Relaxed structures from a DFT study of the reaction SbH3(g) → SbH2* + H* (dissociative adsorption) at neighbouring atoms of two dimers in one row (bare Si and bare Si) on clean Si(001)-2×1

They can include metastable forms and reference structures, such as a clean host or a free molecule. Learned potentials proposed many of the starting structures, and made any amorphous part.

A slab (H35SbSi112), relaxed in r2SCAN+rVV10 with the first 64 atoms held:
148
Lattice="15.3748 0 0 0 15.3748 0 0 0 27.5" pbc="T T F"
H 1.922 0.789 6
H 5.766 0.789 6
H 9.609 0.789 6
H 13.453 0.789 6
H 1.922 3.055 6
H 5.766 3.055 6
H 9.609 3.055 6
H 13.453 3.055 6
H 1.922 4.633 6
H 5.766 4.633 6
H 9.609 4.633 6
H 13.453 4.633 6
H 1.922 6.899 6
H 5.766 6.899 6
H 9.609 6.899 6
H 13.453 6.899 6
H 1.922 8.476 6
H 5.766 8.476 6
H 9.609 8.476 6
H 13.453 8.476 6
H 1.922 10.742 6
H 5.766 10.742 6
H 9.609 10.742 6
H 13.453 10.742 6
H 1.922 12.32 6
H 5.766 12.32 6
H 9.609 12.32 6
H 13.453 12.32 6
H 1.922 14.586 6
H 5.766 14.586 6
H 9.609 14.586 6
H 13.453 14.586 6
Si 1.922 1.922 6.968
Si 5.766 1.922 6.968
Si 9.609 1.922 6.968
Si 13.453 1.922 6.968
Si 1.922 5.766 6.968
Si 5.766 5.766 6.968
Si 9.609 5.766 6.968
Si 13.453 5.766 6.968
Si 1.922 9.609 6.968
Si 5.766 9.609 6.968
Si 9.609 9.609 6.968
Si 13.453 9.609 6.968
Si 1.922 13.453 6.968
Si 5.766 13.453 6.968
Si 9.609 13.453 6.968
Si 13.453 13.453 6.968
Si 0 1.922 8.327
Si 3.844 1.922 8.327
Si 7.687 1.922 8.327
Si 11.531 1.922 8.327
Si 0 5.766 8.327
Si 3.844 5.766 8.327
Si 7.687 5.766 8.327
Si 11.531 5.766 8.327
Si 0 9.609 8.327
Si 3.844 9.609 8.327
Si 7.687 9.609 8.327
Si 11.531 9.609 8.327
Si 0 13.453 8.327
Si 3.844 13.453 8.327
Si 7.687 13.453 8.327
Si 11.531 13.453 8.327
Si 3.86 0 9.685
Si 7.627 -0.001 9.684
Si 11.549 0.001 9.684
Si 15.31 0 9.683
Si 3.907 3.844 9.682
Si 7.67 3.844 9.685
Si 11.592 3.843 9.682
Si 15.356 3.844 9.685
Si 3.86 7.687 9.686
Si 7.627 7.688 9.684
Si 11.547 7.687 9.685
Si 15.308 7.688 9.683
Si 3.909 11.531 9.679
Si 7.674 11.531 9.685
Si 11.597 11.53 9.68
Si 15.358 11.531 9.685
Si 1.89 -0.001 10.941
Si 9.583 0 10.943
Si 1.952 3.843 10.939
Si 9.637 3.843 10.941
Si 1.889 7.687 10.94
Si 9.581 7.69 10.946
Si 1.955 11.531 10.937
Si 9.645 11.527 10.94
Si 5.738 0.002 11.14
Si 5.793 3.844 11.141
Si 13.479 3.845 11.142
Si 5.738 7.686 11.141
Si 13.422 7.692 11.143
Si 5.793 11.531 11.136
Si 13.481 11.531 11.142
Si 13.424 15.372 11.143
Si 1.919 1.922 12.267
Si 9.608 1.922 12.269
Si 1.919 5.765 12.267
Si 9.607 5.765 12.268
Si 1.921 9.61 12.266
Si 9.611 9.608 12.272
Si 1.924 13.45 12.268
Si 9.625 13.451 12.26
Si 13.449 1.921 12.549
Si 13.448 5.768 12.548
Si 5.768 9.61 12.547
Si 5.767 13.452 12.542
Si 5.764 1.923 12.552
Si 5.763 5.764 12.55
Si 13.443 9.613 12.555
Si 13.447 13.45 12.552
Si 0.102 1.812 13.801
Si 7.791 1.816 13.806
Si 3.734 2.031 13.803
Si 11.422 2.026 13.804
Si 3.735 5.657 13.803
Si 11.421 5.668 13.802
Si 0.101 5.874 13.801
Si 7.79 5.869 13.804
Si 0.104 9.505 13.802
Si 7.804 9.522 13.782
Si 3.74 9.716 13.798
Si 11.419 9.741 13.819
Si 3.743 13.348 13.801
Si 11.424 13.328 13.815
Si 0.106 13.555 13.802
Si 7.812 13.55 13.758
Si 2.85 0 14.533
Si 0.979 3.843 14.537
Si 8.684 3.843 14.539
Si 2.85 7.689 14.531
Si 10.544 7.706 14.529
Si 0.993 11.53 14.546
Si 10.545 15.362 14.524
Si 8.587 11.537 14.705
Si 8.313 7.702 15.233
Si 8.315 15.353 15.228
Si 3.203 3.845 15.261
Si 10.909 3.847 15.259
Si 0.628 7.689 15.258
Si 3.227 11.531 15.262
Si 10.914 11.536 15.323
Si 0.627 15.372 15.259
H 7.628 11.863 16.138
H 7.365 9.658 17.263
Sb 7.145 11.283 17.778
H 8.78 11.361 18.273

A slab (H37SbSi112), relaxed in r2SCAN+rVV10 with the first 64 atoms held:
150
Lattice="15.3748 0 0 0 15.3748 0 0 0 27.5" pbc="T T F"
H 1.922 0.789 6
H 5.766 0.789 6
H 9.609 0.789 6
H 13.453 0.789 6
H 1.922 3.055 6
H 5.766 3.055 6
H 9.609 3.055 6
H 13.453 3.055 6
H 1.922 4.633 6
H 5.766 4.633 6
H 9.609 4.633 6
H 13.453 4.633 6
H 1.922 6.899 6
H 5.766 6.899 6
H 9.609 6.899 6
H 13.453 6.899 6
H 1.922 8.476 6
H 5.766 8.476 6
H 9.609 8.476 6
H 13.453 8.476 6
H 1.922 10.742 6
H 5.766 10.742 6
H 9.609 10.742 6
H 13.453 10.742 6
H 1.922 12.32 6
H 5.766 12.32 6
H 9.609 12.32 6
H 13.453 12.32 6
H 1.922 14.586 6
H 5.766 14.586 6
H 9.609 14.586 6
H 13.453 14.586 6
Si 1.922 1.922 6.968
Si 5.766 1.922 6.968
Si 9.609 1.922 6.968
Si 13.453 1.922 6.968
Si 1.922 5.766 6.968
Si 5.766 5.766 6.968
Si 9.609 5.766 6.968
Si 13.453 5.766 6.968
Si 1.922 9.609 6.968
Si 5.766 9.609 6.968
Si 9.609 9.609 6.968
Si 13.453 9.609 6.968
Si 1.922 13.453 6.968
Si 5.766 13.453 6.968
Si 9.609 13.453 6.968
Si 13.453 13.453 6.968
Si 0 1.922 8.327
Si 3.844 1.922 8.327
Si 7.687 1.922 8.327
Si 11.531 1.922 8.327
Si 0 5.766 8.327
Si 3.844 5.766 8.327
Si 7.687 5.766 8.327
Si 11.531 5.766 8.327
Si 0 9.609 8.327
Si 3.844 9.609 8.327
Si 7.687 9.609 8.327
Si 11.531 9.609 8.327
Si 0 13.453 8.327
Si 3.844 13.453 8.327
Si 7.687 13.453 8.327
Si 11.531 13.453 8.327
Si 3.865 0 9.687
Si 7.631 -0.001 9.688
Si 11.546 0.002 9.685
Si 15.315 0.002 9.679
Si 3.902 3.841 9.679
Si 7.673 3.842 9.687
Si 11.587 3.844 9.688
Si 15.352 3.844 9.688
Si 3.863 7.687 9.685
Si 7.635 7.689 9.684
Si 11.557 7.687 9.679
Si 15.316 7.686 9.68
Si 3.902 11.532 9.679
Si 7.663 11.531 9.681
Si 11.583 11.529 9.684
Si 15.355 11.531 9.686
Si 1.894 0 10.94
Si 1.95 3.844 10.94
Si 1.894 7.688 10.942
Si 9.596 7.695 10.939
Si 1.951 11.533 10.941
Si 9.624 11.523 10.943
Si 9.634 3.848 10.957
Si 9.586 15.371 10.955
Si 13.428 0.008 11.133
Si 5.789 3.835 11.133
Si 13.475 3.847 11.148
Si 5.744 7.689 11.137
Si 13.433 7.682 11.136
Si 5.784 11.537 11.135
Si 13.473 11.529 11.138
Si 5.742 15.371 11.147
Si 1.921 1.922 12.266
Si 9.609 1.921 12.287
Si 1.918 5.765 12.268
Si 9.64 5.779 12.262
Si 1.923 9.611 12.269
Si 9.613 9.607 12.263
Si 9.578 13.442 12.262
Si 1.923 13.454 12.27
Si 5.751 5.758 12.53
Si 5.76 9.614 12.539
Si 13.455 9.605 12.54
Si 13.463 13.461 12.531
Si 5.765 1.921 12.555
Si 13.451 1.921 12.556
Si 13.442 5.767 12.559
Si 5.772 13.451 12.558
Si 0.108 1.812 13.804
Si 7.787 1.806 13.824
Si 3.734 2.026 13.803
Si 11.429 2.033 13.825
Si 3.735 5.654 13.802
Si 11.406 5.718 13.804
Si 7.79 5.799 13.752
Si 0.101 5.87 13.802
Si 0.103 9.498 13.798
Si 7.803 9.612 13.756
Si 11.417 9.608 13.769
Si 3.74 9.72 13.803
Si 3.741 13.345 13.805
Si 11.424 13.419 13.758
Si 7.81 13.501 13.796
Si 0.104 13.566 13.801
Si 10.493 0.029 14.547
Si 0.987 3.843 14.538
Si 8.721 3.813 14.545
Si 2.857 7.688 14.533
Si 0.979 11.531 14.529
Si 2.849 15.371 14.538
Si 8.43 7.698 14.991
Si 10.836 7.678 14.989
Si 8.363 11.54 14.989
Si 10.769 11.521 14.994
Si 10.933 3.873 15.24
Si 8.279 15.342 15.239
Si 0.624 0 15.269
Si 3.212 3.84 15.262
Si 0.634 7.686 15.257
Si 3.202 11.533 15.257
H 7.867 7.676 16.373
H 11.353 7.7 16.389
H 11.323 11.543 16.379
H 5.816 11.466 16.76
Sb 7.414 11.38 17.397
H 7.479 13.085 17.563

A slab (H35SbSi112), relaxed in r2SCAN+rVV10 with the first 64 atoms held:
148
Lattice="15.3748 0 0 0 15.3748 0 0 0 27.5" pbc="T T F"
H 1.922 0.789 6
H 5.766 0.789 6
H 9.609 0.789 6
H 13.453 0.789 6
H 1.922 3.055 6
H 5.766 3.055 6
H 9.609 3.055 6
H 13.453 3.055 6
H 1.922 4.633 6
H 5.766 4.633 6
H 9.609 4.633 6
H 13.453 4.633 6
H 1.922 6.899 6
H 5.766 6.899 6
H 9.609 6.899 6
H 13.453 6.899 6
H 1.922 8.476 6
H 5.766 8.476 6
H 9.609 8.476 6
H 13.453 8.476 6
H 1.922 10.742 6
H 5.766 10.742 6
H 9.609 10.742 6
H 13.453 10.742 6
H 1.922 12.32 6
H 5.766 12.32 6
H 9.609 12.32 6
H 13.453 12.32 6
H 1.922 14.586 6
H 5.766 14.586 6
H 9.609 14.586 6
H 13.453 14.586 6
Si 1.922 1.922 6.968
Si 5.766 1.922 6.968
Si 9.609 1.922 6.968
Si 13.453 1.922 6.968
Si 1.922 5.766 6.968
Si 5.766 5.766 6.968
Si 9.609 5.766 6.968
Si 13.453 5.766 6.968
Si 1.922 9.609 6.968
Si 5.766 9.609 6.968
Si 9.609 9.609 6.968
Si 13.453 9.609 6.968
Si 1.922 13.453 6.968
Si 5.766 13.453 6.968
Si 9.609 13.453 6.968
Si 13.453 13.453 6.968
Si 0 1.922 8.327
Si 3.844 1.922 8.327
Si 7.687 1.922 8.327
Si 11.531 1.922 8.327
Si 0 5.766 8.327
Si 3.844 5.766 8.327
Si 7.687 5.766 8.327
Si 11.531 5.766 8.327
Si 0 9.609 8.327
Si 3.844 9.609 8.327
Si 7.687 9.609 8.327
Si 11.531 9.609 8.327
Si 0 13.453 8.327
Si 3.844 13.453 8.327
Si 7.687 13.453 8.327
Si 11.531 13.453 8.327
Si 3.864 0 9.686
Si 7.628 -0.001 9.685
Si 11.545 0.002 9.685
Si 15.316 0.002 9.678
Si 3.901 3.841 9.677
Si 7.67 3.843 9.684
Si 11.585 3.845 9.688
Si 15.352 3.843 9.687
Si 3.864 7.687 9.684
Si 7.64 7.69 9.688
Si 11.556 7.687 9.681
Si 15.318 7.686 9.679
Si 3.904 11.533 9.678
Si 7.667 11.531 9.685
Si 11.581 11.529 9.687
Si 15.357 11.531 9.685
Si 1.893 -0.001 10.94
Si 1.949 3.843 10.939
Si 1.896 7.688 10.94
Si 1.952 11.533 10.94
Si 9.63 3.85 10.956
Si 9.602 7.7 10.951
Si 9.627 11.527 10.955
Si 9.582 15.373 10.951
Si 13.428 0.008 11.13
Si 5.786 3.833 11.13
Si 13.475 3.844 11.145
Si 5.744 7.689 11.136
Si 13.435 7.679 11.134
Si 5.784 11.537 11.135
Si 13.475 11.53 11.136
Si 5.74 15.371 11.145
Si 1.921 1.921 12.266
Si 9.603 1.923 12.279
Si 1.921 5.765 12.266
Si 9.637 5.78 12.268
Si 1.926 9.611 12.267
Si 9.61 9.611 12.285
Si 9.573 13.449 12.269
Si 1.925 13.454 12.27
Si 5.749 5.755 12.526
Si 5.757 9.614 12.537
Si 13.469 9.604 12.535
Si 13.47 13.461 12.528
Si 5.763 1.92 12.552
Si 13.451 1.919 12.553
Si 13.449 5.764 12.554
Si 5.771 13.453 12.556
Si 0.106 1.812 13.803
Si 7.784 1.801 13.82
Si 3.734 2.028 13.802
Si 11.423 2.024 13.811
Si 3.736 5.653 13.8
Si 11.417 5.695 13.8
Si 7.783 5.794 13.751
Si 0.106 5.871 13.8
Si 0.111 9.495 13.799
Si 7.79 9.612 13.765
Si 11.446 9.604 13.779
Si 3.74 9.72 13.803
Si 3.741 13.346 13.805
Si 11.438 13.422 13.759
Si 7.803 13.508 13.799
Si 0.108 13.565 13.802
Si 10.49 0.021 14.542
Si 0.992 3.842 14.534
Si 8.713 3.807 14.539
Si 2.86 7.687 14.533
Si 0.982 11.529 14.529
Si 2.852 15.373 14.539
Si 10.815 7.665 14.918
Si 10.75 11.524 14.936
Si 8.424 7.694 14.988
Si 8.351 11.545 14.988
Si 10.926 3.855 15.234
Si 8.276 15.344 15.247
Si 0.627 0.001 15.266
Si 3.216 3.841 15.264
Si 0.636 7.683 15.259
Si 3.204 11.533 15.258
H 7.88 7.667 16.376
H 5.824 11.456 16.769
Sb 7.423 11.393 17.405
H 7.468 13.101 17.553
